Relaxed structures from a DFT study of the hcp Re(0001) / bcc W(110) junction

They can include metastable forms and reference structures, such as a clean host or a free molecule. Learned potentials proposed many of the starting structures, and made any amorphous part.

The stack (Re75W70), relaxed in r2SCAN under constraints:
145
Lattice="8.254 0 0 1.4519 12.0092 0 0 0 34" pbc="T T F"
Re 2.764 1.598 6.5
Re 5.515 1.598 6.5
Re 8.267 1.598 6.5
Re 1.404 4 6.5
Re 4.155 4 6.5
Re 6.906 4 6.5
Re 2.795 6.402 6.5
Re 5.546 6.402 6.5
Re 8.297 6.402 6.5
Re 1.434 8.804 6.5
Re 4.186 8.804 6.5
Re 6.937 8.804 6.5
Re 2.825 11.205 6.5
Re 5.576 11.205 6.5
Re 8.328 11.205 6.5
Re 2.749 0.003 8.729
Re 5.5 0.003 8.729
Re 8.251 0.003 8.729
Re 1.388 2.405 8.729
Re 4.14 2.405 8.729
Re 6.891 2.405 8.729
Re 2.779 4.807 8.729
Re 5.531 4.807 8.729
Re 8.282 4.807 8.729
Re 1.419 7.209 8.729
Re 4.17 7.209 8.729
Re 6.922 7.209 8.729
Re 2.81 9.611 8.729
Re 5.561 9.611 8.729
Re 8.312 9.611 8.729
Re 2.778 1.602 10.979
Re 5.531 1.606 10.97
Re 8.282 1.613 10.988
Re 1.402 4.003 10.995
Re 4.152 3.987 10.995
Re 6.904 4.002 10.998
Re 2.782 6.388 10.994
Re 5.521 6.379 10.985
Re 8.278 6.396 10.982
Re 1.426 8.798 10.965
Re 4.171 8.792 10.972
Re 6.923 8.783 10.972
Re 2.837 11.217 10.959
Re 5.587 11.212 10.968
Re 8.34 11.2 10.976
Re 5.518 0.012 13.148
Re 2.75 9.588 13.142
Re 5.54 9.621 13.116
Re 8.254 9.597 13.136
Re 0.011 0.023 13.167
Re 1.437 2.418 13.222
Re 4.167 2.395 13.247
Re 6.91 2.406 13.209
Re 2.798 4.819 13.225
Re 8.287 4.791 13.225
Re 1.393 7.193 13.175
Re 4.168 7.227 13.2
Re 6.906 7.177 13.202
Re 4.201 12 13.199
Re 5.533 4.793 13.252
Re 8.459 11.012 15.346
Re 8.376 1.512 15.39
Re 1.403 3.978 15.448
Re 8.195 6.439 15.442
Re 2.692 6.461 15.403
Re 1.333 8.737 15.41
Re 6.661 8.695 15.37
Re 4.052 8.979 15.361
Re 2.892 11.251 15.403
Re 5.824 11.291 15.35
Re 2.869 1.515 15.47
Re 5.715 1.624 15.481
Re 4.1 3.918 15.475
Re 6.954 4.054 15.458
Re 5.341 6.353 15.479
W 5.522 3.987 17.741
W 6.539 6.565 17.745
W 4.326 8.156 17.744
W 7.47 9.207 17.719
W 2.12 9.984 17.674
W 5.023 10.783 17.715
W 8.15 11.828 17.734
W 1.494 0.616 17.784
W 4.506 1.406 17.751
W 7.614 2.326 17.767
W 2.45 3.143 17.793
W 8.586 4.834 17.793
W 3.419 5.652 17.776
W 1.284 7.363 17.784
W 0.025 0.136 19.998
W 3.072 0.974 20.01
W 6.123 1.858 20.01
W 0.931 2.712 20.032
W 3.994 3.549 20.018
W 7.05 4.431 20.017
W 1.857 5.272 20.034
W 4.921 6.121 20.012
W 7.97 7.01 20.01
W 2.763 7.848 20
W 5.819 8.707 19.978
W 8.86 9.581 19.992
W 3.631 10.413 19.986
W 6.678 11.282 19.979
W 1.563 0.554 22.241
W 4.614 1.414 22.246
W 7.667 2.275 22.245
W 2.47 3.129 22.249
W 3.377 5.709 22.244
W 6.428 6.57 22.245
W 1.226 7.43 22.243
W 4.28 8.283 22.233
W 7.325 9.144 22.237
W 2.12 9.997 22.235
W 5.169 10.849 22.236
W 8.215 11.711 22.234
W 5.522 3.991 22.254
W 8.574 4.855 22.25
W 0.045 0.132 24.491
W 3.096 0.99 24.491
W 6.148 1.848 24.491
W 0.945 2.706 24.491
W 3.997 3.563 24.491
W 7.048 4.421 24.491
W 1.846 5.279 24.491
W 4.897 6.137 24.491
W 7.949 6.995 24.491
W 2.747 7.852 24.491
W 5.798 8.71 24.491
W 8.85 9.568 24.491
W 3.647 10.426 24.491
W 6.699 11.284 24.491
W 1.57 0.561 26.735
W 4.622 1.419 26.735
W 7.673 2.277 26.735
W 2.471 3.134 26.735
W 5.523 3.992 26.735
W 8.574 4.85 26.735
W 3.372 5.708 26.735
W 6.423 6.566 26.735
W 1.221 7.423 26.735
W 4.272 8.281 26.735
W 7.324 9.139 26.735
W 2.122 9.997 26.735
W 5.173 10.855 26.735
W 8.225 11.713 26.735

The stack (Re74W70), relaxed in r2SCAN under constraints:
144
Lattice="8.254 0 0 1.4519 12.0092 0 0 0 34" pbc="T T F"
Re 2.764 1.598 6.5
Re 5.515 1.598 6.5
Re 8.267 1.598 6.5
Re 1.404 4 6.5
Re 4.155 4 6.5
Re 6.906 4 6.5
Re 2.795 6.402 6.5
Re 5.546 6.402 6.5
Re 8.297 6.402 6.5
Re 1.434 8.804 6.5
Re 4.186 8.804 6.5
Re 6.937 8.804 6.5
Re 2.825 11.205 6.5
Re 5.576 11.205 6.5
Re 8.328 11.205 6.5
Re 2.749 0.003 8.729
Re 5.5 0.003 8.729
Re 8.251 0.003 8.729
Re 1.388 2.405 8.729
Re 4.14 2.405 8.729
Re 6.891 2.405 8.729
Re 2.779 4.807 8.729
Re 5.531 4.807 8.729
Re 8.282 4.807 8.729
Re 1.419 7.209 8.729
Re 4.17 7.209 8.729
Re 6.922 7.209 8.729
Re 2.81 9.611 8.729
Re 5.561 9.611 8.729
Re 8.312 9.611 8.729
Re 6.926 8.777 10.941
Re 2.775 1.594 10.984
Re 5.528 1.622 11.024
Re 8.265 1.564 10.996
Re 1.39 3.97 11.014
Re 4.137 4 10.995
Re 6.891 4.002 11.027
Re 2.772 6.388 10.991
Re 5.522 6.401 11.003
Re 8.274 6.396 11.026
Re 1.456 8.802 11.004
Re 4.203 8.815 10.966
Re 2.865 11.198 10.982
Re 5.619 11.24 10.964
Re 8.33 11.188 10.959
Re 5.611 9.703 13.031
Re 4.061 7.317 13.145
Re 8.268 9.486 13.058
Re 1.544 11.897 13.124
Re 2.836 0.024 13.204
Re 5.667 0.053 13.203
Re 1.43 2.329 13.158
Re 4.147 2.415 13.189
Re 6.991 2.429 13.215
Re 2.721 4.842 13.172
Re 5.427 4.83 13.176
Re 8.278 4.84 13.205
Re 1.37 7.193 13.245
Re 6.771 7.192 13.244
Re 2.821 9.604 13.228
Re 5.675 2.245 15.423
Re 6.811 4.874 15.43
Re 7.892 7.679 15.435
Re 5.217 9.002 15.427
Re 8.81 10.245 15.387
Re 6.113 11.541 15.429
Re 8.003 0.849 15.462
Re 2.793 1.494 15.471
Re 0.676 3.261 15.477
Re 3.727 4.008 15.492
Re 1.524 5.73 15.494
Re 4.674 6.42 15.459
Re 2.526 8.238 15.49
Re 3.235 10.971 15.452
W 7.014 9.61 17.536
W 6.433 0.169 17.563
W 7.352 2.779 17.628
W 5.229 4.421 17.647
W 6.147 7.03 17.585
W 1.244 1.04 17.652
W 4.298 1.85 17.663
W 2.17 3.604 17.657
W 8.27 5.358 17.651
W 3.089 6.168 17.654
W 9.196 7.913 17.671
W 3.955 8.741 17.689
W 1.82 10.475 17.67
W 4.823 11.306 17.668
W 7.975 0.607 19.875
W 2.781 1.46 19.899
W 5.835 2.305 19.885
W 0.629 3.178 19.889
W 3.693 4.028 19.897
W 6.744 4.894 19.89
W 1.542 5.745 19.894
W 4.604 6.599 19.882
W 7.642 7.473 19.882
W 2.44 8.319 19.908
W 5.502 9.17 19.875
W 8.53 10.047 19.876
W 3.331 10.897 19.905
W 6.389 11.739 19.874
W 6.462 0.171 22.126
W 1.257 1.031 22.133
W 4.312 1.883 22.13
W 7.363 2.745 22.13
W 2.162 3.603 22.135
W 5.216 4.459 22.131
W 8.267 5.321 22.131
W 3.065 6.176 22.133
W 6.117 7.035 22.129
W 9.165 7.895 22.128
W 3.966 8.748 22.132
W 7.015 9.608 22.125
W 1.808 10.468 22.13
W 4.865 11.32 22.127
W 7.989 0.6 24.379
W 2.787 1.458 24.379
W 5.839 2.316 24.379
W 0.636 3.174 24.379
W 3.688 4.031 24.379
W 6.739 4.889 24.379
W 1.537 5.747 24.379
W 4.588 6.605 24.379
W 7.64 7.463 24.379
W 2.438 8.32 24.379
W 5.489 9.178 24.379
W 8.541 10.036 24.379
W 3.338 10.894 24.379
W 6.39 11.752 24.379
W 6.464 0.171 26.622
W 1.261 1.029 26.622
W 4.313 1.887 26.622
W 7.364 2.745 26.622
W 2.162 3.603 26.622
W 5.213 4.46 26.622
W 8.265 5.318 26.622
W 3.063 6.176 26.622
W 6.114 7.034 26.622
W 9.166 7.892 26.622
W 3.963 8.749 26.622
W 7.015 9.607 26.622
W 1.812 10.465 26.622
W 4.864 11.323 26.622

The stack (Re75W70), relaxed in r2SCAN under constraints:
145
Lattice="8.254 0 0 1.4519 12.0092 0 0 0 34" pbc="T T F"
Re 2.764 1.598 6.5
Re 5.515 1.598 6.5
Re 8.267 1.598 6.5
Re 1.404 4 6.5
Re 4.155 4 6.5
Re 6.906 4 6.5
Re 2.795 6.402 6.5
Re 5.546 6.402 6.5
Re 8.297 6.402 6.5
Re 1.434 8.804 6.5
Re 4.186 8.804 6.5
Re 6.937 8.804 6.5
Re 2.825 11.205 6.5
Re 5.576 11.205 6.5
Re 8.328 11.205 6.5
Re 2.749 0.003 8.729
Re 5.5 0.003 8.729
Re 8.251 0.003 8.729
Re 1.388 2.405 8.729
Re 4.14 2.405 8.729
Re 6.891 2.405 8.729
Re 2.779 4.807 8.729
Re 5.531 4.807 8.729
Re 8.282 4.807 8.729
Re 1.419 7.209 8.729
Re 4.17 7.209 8.729
Re 6.922 7.209 8.729
Re 2.81 9.611 8.729
Re 5.561 9.611 8.729
Re 8.312 9.611 8.729
Re 2.766 1.603 10.978
Re 5.527 1.599 10.984
Re 8.273 1.602 10.972
Re 1.405 4.001 10.996
Re 4.158 4.008 10.989
Re 6.908 4.005 10.998
Re 2.788 6.393 10.999
Re 5.541 6.397 10.999
Re 8.293 6.394 10.997
Re 1.431 8.79 10.982
Re 4.178 8.79 10.985
Re 6.93 8.788 10.976
Re 2.832 11.196 10.965
Re 5.587 11.201 10.972
Re 8.331 11.196 10.964
Re 1.485 11.993 13.121
Re 2.823 0.002 13.16
Re 5.568 0.03 13.161
Re 1.394 2.372 13.204
Re 4.172 2.415 13.171
Re 6.926 2.44 13.217
Re 2.746 4.781 13.224
Re 5.515 4.809 13.235
Re 4.104 7.191 13.224
Re 6.881 7.188 13.223
Re 2.796 9.608 13.213
Re 5.536 9.581 13.165
Re 8.269 9.576 13.154
Re 8.277 4.827 13.254
Re 1.38 7.219 13.255
Re 9.488 10.328 15.347
Re 1.476 0.662 15.359
Re 4.219 0.859 15.388
Re 7.094 0.88 15.37
Re 2.839 3.143 15.397
Re 5.597 3.17 15.434
Re 4.141 5.608 15.439
Re 5.451 8.081 15.407
Re 4.129 10.376 15.391
Re 6.828 10.557 15.353
Re 8.437 3.246 15.462
Re 6.858 5.559 15.472
Re 1.445 5.689 15.468
Re 8.122 7.992 15.479
Re 2.725 8.08 15.454
W 6.336 0.42 17.742
W 1.996 10.856 17.717
W 4.893 11.647 17.684
W 1.258 1.462 17.753
W 4.28 2.252 17.777
W 7.283 3.051 17.752
W 2.167 3.969 17.775
W 5.246 4.791 17.8
W 8.309 5.631 17.751
W 3.133 6.483 17.798
W 6.224 7.308 17.785
W 1.073 8.219 17.754
W 4.078 9.019 17.787
W 7.127 9.815 17.754
W 4.966 0.045 20.006
W 8.007 0.919 19.984
W 2.811 1.776 20.008
W 5.854 2.617 20.018
W 0.651 3.503 20.018
W 3.718 4.35 20.041
W 6.778 5.193 20.024
W 1.581 6.073 20.021
W 4.643 6.912 20.041
W 7.705 7.765 20.019
W 2.501 8.651 20.015
W 5.545 9.487 20.01
W 8.599 10.353 19.991
W 3.392 11.22 19.998
W 6.501 0.481 22.245
W 1.293 1.343 22.242
W 2.196 3.915 22.25
W 4.009 9.069 22.249
W 7.063 9.921 22.244
W 1.855 10.785 22.244
W 4.904 11.637 22.243
W 4.347 2.195 22.251
W 7.399 3.054 22.251
W 5.253 4.769 22.258
W 8.306 5.633 22.26
W 3.104 6.495 22.255
W 6.16 7.349 22.253
W 9.213 8.21 22.253
W 4.977 0.057 24.499
W 8.029 0.914 24.499
W 2.826 1.772 24.499
W 5.878 2.63 24.499
W 0.675 3.488 24.499
W 3.727 4.346 24.499
W 6.779 5.203 24.499
W 1.576 6.061 24.499
W 4.628 6.919 24.499
W 7.679 7.777 24.499
W 2.477 8.635 24.499
W 5.528 9.492 24.499
W 8.58 10.35 24.499
W 3.377 11.208 24.499
W 6.503 0.485 26.743
W 1.3 1.343 26.743
W 4.352 2.201 26.743
W 7.404 3.059 26.743
W 2.201 3.917 26.743
W 5.253 4.775 26.743
W 8.304 5.632 26.743
W 3.102 6.49 26.743
W 6.153 7.348 26.743
W 9.205 8.206 26.743
W 4.003 9.064 26.743
W 7.054 9.921 26.743
W 1.852 10.779 26.743
W 4.903 11.637 26.743

The stack (Re74W70), relaxed in r2SCAN under constraints:
144
Lattice="8.254 0 0 1.4519 12.0092 0 0 0 34" pbc="T T F"
Re 2.764 1.598 6.5
Re 5.515 1.598 6.5
Re 8.267 1.598 6.5
Re 1.404 4 6.5
Re 4.155 4 6.5
Re 6.906 4 6.5
Re 2.795 6.402 6.5
Re 5.546 6.402 6.5
Re 8.297 6.402 6.5
Re 1.434 8.804 6.5
Re 4.186 8.804 6.5
Re 6.937 8.804 6.5
Re 2.825 11.205 6.5
Re 5.576 11.205 6.5
Re 8.328 11.205 6.5
Re 2.749 0.003 8.729
Re 5.5 0.003 8.729
Re 8.251 0.003 8.729
Re 1.388 2.405 8.729
Re 4.14 2.405 8.729
Re 6.891 2.405 8.729
Re 2.779 4.807 8.729
Re 5.531 4.807 8.729
Re 8.282 4.807 8.729
Re 1.419 7.209 8.729
Re 4.17 7.209 8.729
Re 6.922 7.209 8.729
Re 2.81 9.611 8.729
Re 5.561 9.611 8.729
Re 8.312 9.611 8.729
Re 2.749 1.615 11.012
Re 5.515 1.592 10.956
Re 8.288 1.585 10.955
Re 1.429 3.989 11.019
Re 4.185 4.005 10.966
Re 6.941 4.009 10.955
Re 2.797 6.401 11
Re 5.547 6.401 10.986
Re 8.309 6.398 10.978
Re 1.421 8.788 10.982
Re 4.158 8.806 10.988
Re 6.924 8.79 10.985
Re 2.786 11.205 11.002
Re 5.539 11.199 10.952
Re 8.324 11.187 11.006
Re 6.889 2.419 13.052
Re 4.096 12.006 13.149
Re 6.887 11.988 13.081
Re 4.107 2.388 13.153
Re 2.84 4.803 13.174
Re 5.584 4.81 13.177
Re 8.327 4.835 13.175
Re 1.44 7.198 13.229
Re 4.213 7.21 13.188
Re 6.981 7.205 13.204
Re 2.768 9.6 13.22
Re 5.548 9.622 13.156
Re 8.317 9.599 13.207
Re 8.142 0.074 13.291
Re 1.319 2.404 13.318
Re 5.824 1.595 15.25
Re 2.872 1.556 15.381
Re 4.389 3.841 15.394
Re 7.243 3.851 15.416
Re 1.728 4.018 15.423
Re 5.578 6.23 15.393
Re 2.921 6.459 15.381
Re 6.757 8.668 15.394
Re 4.116 8.924 15.387
Re 8.005 11.054 15.412
Re 2.578 11.257 15.409
Re 5.406 11.254 15.359
Re 8.393 6.358 15.512
Re 1.346 8.798 15.51
W 8.211 1.64 17.485
W 5.157 0.732 17.609
W 2.997 2.585 17.719
W 6.006 3.336 17.67
W 0.741 4.215 17.744
W 3.873 5.112 17.689
W 6.932 5.94 17.705
W 1.738 6.76 17.735
W 4.834 7.634 17.67
W 7.954 8.507 17.723
W 2.757 9.319 17.722
W 5.795 10.162 17.694
W 8.954 11.058 17.728
W 3.673 11.952 17.664
W 3.678 0.357 19.924
W 6.727 1.202 19.868
W 1.483 2.064 19.901
W 4.55 2.921 19.929
W 7.58 3.77 19.935
W 5.444 5.497 19.943
W 4.238 9.788 19.942
W 7.291 10.65 19.939
W 2.095 11.509 19.935
W 2.386 4.646 19.961
W 8.497 6.358 19.964
W 3.311 7.213 19.956
W 6.374 8.067 19.951
W 1.182 8.924 19.965
W 5.192 0.782 22.165
W 8.236 1.636 22.159
W 3.03 2.49 22.169
W 6.082 3.342 22.169
W 0.877 4.204 22.175
W 3.932 5.063 22.176
W 6.984 5.92 22.181
W 1.785 6.783 22.188
W 4.84 7.643 22.18
W 7.892 8.502 22.183
W 2.692 9.364 22.179
W 5.747 10.221 22.173
W 8.795 11.08 22.171
W 3.593 11.937 22.169
W 3.662 0.35 24.423
W 6.714 1.208 24.423
W 1.511 2.066 24.423
W 4.563 2.923 24.423
W 7.614 3.781 24.423
W 2.412 4.639 24.423
W 5.463 5.497 24.423
W 8.515 6.355 24.423
W 3.313 7.213 24.423
W 6.364 8.07 24.423
W 1.162 8.928 24.423
W 4.213 9.786 24.423
W 7.265 10.644 24.423
W 2.062 11.502 24.423
W 5.188 0.779 26.667
W 8.239 1.637 26.667
W 3.037 2.495 26.667
W 6.089 3.352 26.667
W 0.886 4.21 26.667
W 3.938 5.068 26.667
W 6.989 5.926 26.667
W 1.787 6.784 26.667
W 4.838 7.641 26.667
W 7.89 8.499 26.667
W 2.688 9.357 26.667
W 5.739 10.215 26.667
W 8.791 11.073 26.667
W 3.588 11.93 26.667

The stack (Re75W69), relaxed in r2SCAN under constraints:
144
Lattice="8.254 0 0 1.4519 12.0092 0 0 0 34" pbc="T T F"
Re 2.764 1.598 6.5
Re 5.515 1.598 6.5
Re 8.267 1.598 6.5
Re 1.404 4 6.5
Re 4.155 4 6.5
Re 6.906 4 6.5
Re 2.795 6.402 6.5
Re 5.546 6.402 6.5
Re 8.297 6.402 6.5
Re 1.434 8.804 6.5
Re 4.186 8.804 6.5
Re 6.937 8.804 6.5
Re 2.825 11.205 6.5
Re 5.576 11.205 6.5
Re 8.328 11.205 6.5
Re 2.749 0.003 8.729
Re 5.5 0.003 8.729
Re 8.251 0.003 8.729
Re 1.388 2.405 8.729
Re 4.14 2.405 8.729
Re 6.891 2.405 8.729
Re 2.779 4.807 8.729
Re 5.531 4.807 8.729
Re 8.282 4.807 8.729
Re 1.419 7.209 8.729
Re 4.17 7.209 8.729
Re 6.922 7.209 8.729
Re 2.81 9.611 8.729
Re 5.561 9.611 8.729
Re 8.312 9.611 8.729
Re 2.786 1.59 10.965
Re 5.53 1.592 10.989
Re 8.283 1.607 10.957
Re 1.412 3.999 10.978
Re 4.165 3.988 10.978
Re 6.912 4.009 10.984
Re 2.788 6.389 10.98
Re 5.533 6.386 10.979
Re 8.283 6.411 10.986
Re 1.415 8.805 10.959
Re 4.178 8.791 10.995
Re 6.908 8.8 10.983
Re 2.834 11.21 10.981
Re 5.58 11.193 10.972
Re 8.316 11.211 10.979
Re 8.272 9.597 13.146
Re 9.66 12.007 13.149
Re 5.448 0.007 13.243
Re 1.429 2.409 13.173
Re 4.162 2.41 13.195
Re 6.92 2.41 13.17
Re 2.821 4.805 13.207
Re 5.542 4.797 13.234
Re 8.312 4.812 13.178
Re 1.424 7.215 13.173
Re 4.178 7.201 13.206
Re 6.889 7.193 13.201
Re 2.791 9.615 13.152
Re 5.529 9.638 13.239
Re 4.204 12.001 13.202
Re 8.262 11.128 15.327
Re 2.888 11.26 15.319
Re 8.411 1.504 15.356
Re 2.968 1.582 15.444
Re 5.762 1.635 15.386
Re 1.426 3.885 15.389
Re 7.033 4.082 15.389
Re 2.651 6.295 15.397
Re 8.267 6.488 15.377
Re 3.924 8.74 15.395
Re 6.731 8.791 15.432
Re 1.287 8.858 15.362
Re 4.249 3.957 15.508
Re 5.458 6.417 15.504
Re 5.582 11.196 15.704
W 7.111 0.123 17.68
W 1.874 0.855 17.695
W 4.805 1.705 17.737
W 7.991 2.654 17.678
W 2.792 3.495 17.725
W 5.841 4.284 17.725
W 0.7 5.189 17.69
W 3.835 6.089 17.721
W 6.881 6.876 17.724
W 1.662 7.722 17.693
W 4.872 8.665 17.743
W 7.813 9.512 17.689
W 2.546 10.258 17.676
W 0.419 0.471 19.93
W 1.306 3.048 19.95
W 9.251 9.912 19.932
W 4.054 10.762 19.905
W 7.068 11.624 19.914
W 3.449 1.308 19.953
W 6.502 2.185 19.952
W 4.365 3.903 19.961
W 7.429 4.752 19.953
W 2.247 5.625 19.956
W 5.309 6.472 19.964
W 8.37 7.332 19.95
W 3.175 8.196 19.952
W 6.224 9.067 19.955
W 7.154 0.039 22.166
W 1.949 0.897 22.182
W 5.001 1.757 22.183
W 8.052 2.61 22.178
W 2.853 3.47 22.182
W 5.91 4.33 22.188
W 0.711 5.19 22.182
W 3.766 6.048 22.187
W 6.822 6.908 22.181
W 1.623 7.769 22.177
W 4.671 8.623 22.184
W 7.726 9.48 22.183
W 2.52 10.34 22.165
W 5.563 11.194 22.176
W 0.435 0.471 24.429
W 3.486 1.329 24.429
W 6.538 2.187 24.429
W 1.335 3.045 24.429
W 4.387 3.902 24.429
W 7.439 4.76 24.429
W 2.236 5.618 24.429
W 5.288 6.476 24.429
W 8.339 7.334 24.429
W 3.137 8.191 24.429
W 6.188 9.049 24.429
W 9.24 9.907 24.429
W 4.038 10.765 24.429
W 7.089 11.623 24.429
W 7.163 0.042 26.672
W 1.961 0.9 26.672
W 5.012 1.758 26.672
W 8.064 2.616 26.672
W 2.861 3.474 26.672
W 5.913 4.331 26.672
W 0.71 5.189 26.672
W 3.762 6.047 26.672
W 6.814 6.905 26.672
W 1.611 7.763 26.672
W 4.663 8.62 26.672
W 7.714 9.478 26.672
W 2.512 10.336 26.672
W 5.563 11.194 26.672

One of the parted halves (Re75), relaxed in r2SCAN with the first 30 atoms held:
75
Lattice="8.254 0 0 1.4519 12.0092 0 0 0 34" pbc="T T F"
Re 2.764 1.598 6.5
Re 5.515 1.598 6.5
Re 8.267 1.598 6.5
Re 1.404 4 6.5
Re 4.155 4 6.5
Re 6.906 4 6.5
Re 2.795 6.402 6.5
Re 5.546 6.402 6.5
Re 8.297 6.402 6.5
Re 1.434 8.804 6.5
Re 4.186 8.804 6.5
Re 6.937 8.804 6.5
Re 2.825 11.205 6.5
Re 5.576 11.205 6.5
Re 8.328 11.205 6.5
Re 2.749 0.003 8.729
Re 5.5 0.003 8.729
Re 8.251 0.003 8.729
Re 1.388 2.405 8.729
Re 4.14 2.405 8.729
Re 6.891 2.405 8.729
Re 2.779 4.807 8.729
Re 5.531 4.807 8.729
Re 8.282 4.807 8.729
Re 1.419 7.209 8.729
Re 4.17 7.209 8.729
Re 6.922 7.209 8.729
Re 2.81 9.611 8.729
Re 5.561 9.611 8.729
Re 8.312 9.611 8.729
Re 2.763 1.597 10.946
Re 5.514 1.597 10.947
Re 8.265 1.597 10.946
Re 1.403 3.999 10.946
Re 4.154 3.999 10.946
Re 6.906 3.999 10.947
Re 2.794 6.401 10.946
Re 5.545 6.401 10.946
Re 8.296 6.401 10.946
Re 1.433 8.803 10.946
Re 4.184 8.803 10.946
Re 6.935 8.803 10.946
Re 2.824 11.205 10.946
Re 5.575 11.204 10.946
Re 8.327 11.204 10.946
Re 2.747 0.009 13.233
Re 5.498 0.01 13.234
Re 8.25 0.01 13.234
Re 1.388 2.411 13.234
Re 4.138 2.411 13.233
Re 6.89 2.411 13.234
Re 2.778 4.813 13.234
Re 5.53 4.813 13.234
Re 8.281 4.813 13.234
Re 1.417 7.214 13.234
Re 4.169 7.215 13.234
Re 6.92 7.215 13.233
Re 2.808 9.617 13.233
Re 5.56 9.617 13.234
Re 8.311 9.617 13.234
Re 2.758 1.607 15.339
Re 5.509 1.607 15.339
Re 8.26 1.606 15.339
Re 1.397 4.009 15.338
Re 4.149 4.008 15.338
Re 6.9 4.009 15.339
Re 2.788 6.411 15.338
Re 5.54 6.411 15.339
Re 8.291 6.411 15.338
Re 1.427 8.812 15.339
Re 4.178 8.812 15.339
Re 6.93 8.811 15.339
Re 2.819 11.215 15.338
Re 5.57 11.214 15.339
Re 8.322 11.215 15.338

One of the parted halves (W70), relaxed in r2SCAN with the first 28 atoms held:
70
Lattice="8.254 0 0 1.4519 12.0092 0 0 0 34" pbc="T T F"
W 7.989 0.6 24.379
W 2.787 1.458 24.379
W 5.839 2.316 24.379
W 0.636 3.174 24.379
W 3.688 4.031 24.379
W 6.739 4.889 24.379
W 1.537 5.747 24.379
W 4.588 6.605 24.379
W 7.64 7.463 24.379
W 2.438 8.32 24.379
W 5.489 9.178 24.379
W 8.541 10.036 24.379
W 3.338 10.894 24.379
W 6.39 11.752 24.379
W 6.464 0.171 26.622
W 1.261 1.029 26.622
W 4.313 1.887 26.622
W 7.364 2.745 26.622
W 2.162 3.603 26.622
W 5.213 4.46 26.622
W 8.265 5.318 26.622
W 3.063 6.176 26.622
W 6.114 7.034 26.622
W 9.166 7.892 26.622
W 3.963 8.749 26.622
W 7.015 9.607 26.622
W 1.812 10.465 26.622
W 4.864 11.323 26.622
W 6.464 0.171 17.715
W 1.261 1.029 17.716
W 4.313 1.887 17.715
W 7.364 2.745 17.715
W 2.162 3.602 17.715
W 5.213 4.46 17.715
W 8.265 5.317 17.715
W 3.063 6.176 17.715
W 6.115 7.033 17.715
W 9.166 7.891 17.715
W 3.963 8.749 17.715
W 7.015 9.607 17.715
W 1.812 10.465 17.715
W 4.864 11.323 17.716
W 7.989 0.6 19.882
W 2.787 1.458 19.882
W 5.839 2.316 19.882
W 0.636 3.174 19.882
W 3.688 4.031 19.882
W 6.739 4.889 19.882
W 1.537 5.747 19.882
W 4.588 6.605 19.882
W 7.64 7.463 19.882
W 2.437 8.32 19.882
W 5.489 9.178 19.882
W 8.541 10.036 19.882
W 3.338 10.894 19.882
W 6.39 11.751 19.882
W 6.464 0.171 22.132
W 1.261 1.029 22.132
W 4.313 1.887 22.132
W 7.364 2.745 22.132
W 2.162 3.603 22.132
W 5.214 4.46 22.132
W 8.265 5.318 22.132
W 3.063 6.176 22.132
W 6.114 7.034 22.132
W 9.166 7.891 22.132
W 3.963 8.749 22.132
W 7.015 9.607 22.132
W 1.812 10.465 22.132
W 4.864 11.323 22.132
